Relaxed structures from a DFT study of these cases:
- Ti in place of one Mo atom in the top plane of the Mo(110) surface
- Ti in place of one Mo atom 2.1 Å below the Mo(110) surface
- Ti in place of one Mo atom 4.4 Å below the Mo(110) surface

They can include metastable forms, forms that only their symmetry keeps from distorting, and reference structures, such as a clean host or a free molecule. Many lattices were held, and may come from another functional. Learned potentials proposed many of the starting structures, and made any amorphous part.

A slab (47 Mo and 1 Ti atoms), relaxed in rev-vdW-DF2 with the first 16 atoms held:
48
Lattice="7.7127 0 0 -2.5709 7.2716 0 0 0 24.6" pbc="T T F"
Mo 0 0 5.5
Mo 2.571 0.909 5.5
Mo 5.142 1.818 5.5
Mo 0 2.727 5.5
Mo 2.571 3.636 5.5
Mo 5.142 4.545 5.5
Mo 0 5.454 5.5
Mo 2.571 6.363 5.5
Mo 3.856 0 7.727
Mo 6.427 0.909 7.727
Mo 1.286 1.818 7.727
Mo 3.856 2.727 7.727
Mo -1.286 3.636 7.727
Mo 1.286 4.545 7.727
Mo 3.856 5.454 7.727
Mo -1.286 6.363 7.727
Mo 2.571 0.909 9.949
Mo 0 2.727 9.949
Mo 5.142 1.818 9.964
Mo 2.571 3.637 9.959
Mo 5.141 4.546 9.958
Mo 0 5.454 9.964
Mo 2.572 6.362 9.958
Mo -2.571 7.271 9.959
Mo 6.43 0.912 12.181
Mo 1.286 1.818 12.188
Mo 3.854 2.724 12.181
Mo 6.422 3.64 12.19
Mo 1.284 4.541 12.181
Mo 3.857 5.454 12.186
Mo -1.283 6.366 12.181
Mo 1.291 7.268 12.19
Mo 2.566 0.913 14.409
Mo 5.142 1.818 14.424
Mo 0.006 2.723 14.409
Mo 2.578 3.645 14.438
Mo 5.145 4.543 14.416
Mo 0 5.454 14.424
Mo 2.569 6.365 14.416
Mo 5.136 7.262 14.438
Mo 6.442 0.951 16.54
Mo 3.843 2.685 16.54
Mo 6.417 3.643 16.539
Mo 1.251 4.517 16.54
Mo -1.25 6.39 16.539
Mo 1.297 7.264 16.539
Mo 1.286 1.818 16.56
Ti 3.857 5.453 16.629

A slab (47 Mo and 1 Ti atoms), relaxed in rev-vdW-DF2 with the first 16 atoms held:
48
Lattice="7.7127 0 0 -2.5709 7.2716 0 0 0 24.6" pbc="T T F"
Mo 0 0 5.5
Mo 2.571 0.909 5.5
Mo 5.142 1.818 5.5
Mo 0 2.727 5.5
Mo 2.571 3.636 5.5
Mo 5.142 4.545 5.5
Mo 0 5.454 5.5
Mo 2.571 6.363 5.5
Mo 3.856 0 7.727
Mo 6.427 0.909 7.727
Mo 1.286 1.818 7.727
Mo 3.856 2.727 7.727
Mo -1.286 3.636 7.727
Mo 1.286 4.545 7.727
Mo 3.856 5.454 7.727
Mo -1.286 6.363 7.727
Mo 2.571 0.909 9.957
Mo 5.143 1.819 9.956
Mo 0.003 2.725 9.962
Mo 2.572 3.638 9.956
Mo 5.142 4.545 9.956
Mo 0 5.452 9.956
Mo 2.569 6.364 9.962
Mo 5.14 7.27 9.956
Mo 6.428 0.909 12.186
Mo 1.283 1.82 12.178
Mo 3.857 2.727 12.187
Mo 6.425 3.638 12.179
Mo 1.286 4.545 12.185
Mo 3.859 5.452 12.179
Mo -1.285 6.363 12.187
Mo 1.289 7.27 12.178
Ti 2.571 0.909 14.409
Mo 5.148 1.824 14.421
Mo -0.002 2.728 14.426
Mo 2.575 3.643 14.421
Mo 5.142 4.545 14.426
Mo -0.004 5.447 14.421
Mo 2.573 6.361 14.426
Mo 5.136 7.265 14.421
Mo 6.426 0.91 16.541
Mo 3.845 2.714 16.523
Mo 1.284 4.546 16.541
Mo -1.276 6.379 16.523
Mo 1.268 1.83 16.557
Mo 6.42 3.64 16.556
Mo 3.859 5.451 16.557
Mo 1.3 7.261 16.557

A slab (47 Mo and 1 Ti atoms), relaxed in rev-vdW-DF2 with the first 16 atoms held:
48
Lattice="7.7127 0 0 -2.5709 7.2716 0 0 0 24.6" pbc="T T F"
Mo 0 0 5.5
Mo 2.571 0.909 5.5
Mo 5.142 1.818 5.5
Mo 0 2.727 5.5
Mo 2.571 3.636 5.5
Mo 5.142 4.545 5.5
Mo 0 5.454 5.5
Mo 2.571 6.363 5.5
Mo 3.856 0 7.727
Mo 6.427 0.909 7.727
Mo 1.286 1.818 7.727
Mo 3.856 2.727 7.727
Mo -1.286 3.636 7.727
Mo 1.286 4.545 7.727
Mo 3.856 5.454 7.727
Mo -1.286 6.363 7.727
Mo 2.564 0.914 9.949
Mo -0.005 2.73 9.95
Mo 5.147 4.541 9.95
Mo 2.579 6.357 9.949
Mo 0 0 9.958
Mo 5.137 1.811 9.964
Mo 2.571 3.636 9.958
Mo 0.005 5.461 9.964
Ti 3.857 0 12.175
Mo 6.436 0.917 12.179
Mo 1.285 1.818 12.181
Mo 3.861 2.738 12.179
Mo -1.285 3.636 12.18
Mo 1.281 4.534 12.179
Mo 3.857 5.453 12.181
Mo -1.294 6.355 12.179
Mo 0 0 14.419
Mo 2.567 0.912 14.423
Mo 5.14 1.816 14.409
Mo -0.004 2.73 14.424
Mo 2.571 3.636 14.419
Mo 5.146 4.542 14.424
Mo 0.002 5.456 14.409
Mo 2.575 6.36 14.423
Mo 3.856 0 16.543
Mo 6.425 0.907 16.547
Mo 1.294 1.811 16.533
Mo 3.854 2.725 16.547
Mo -1.286 3.636 16.538
Mo 1.287 4.548 16.547
Mo 3.847 5.461 16.533
Mo -1.284 6.366 16.547
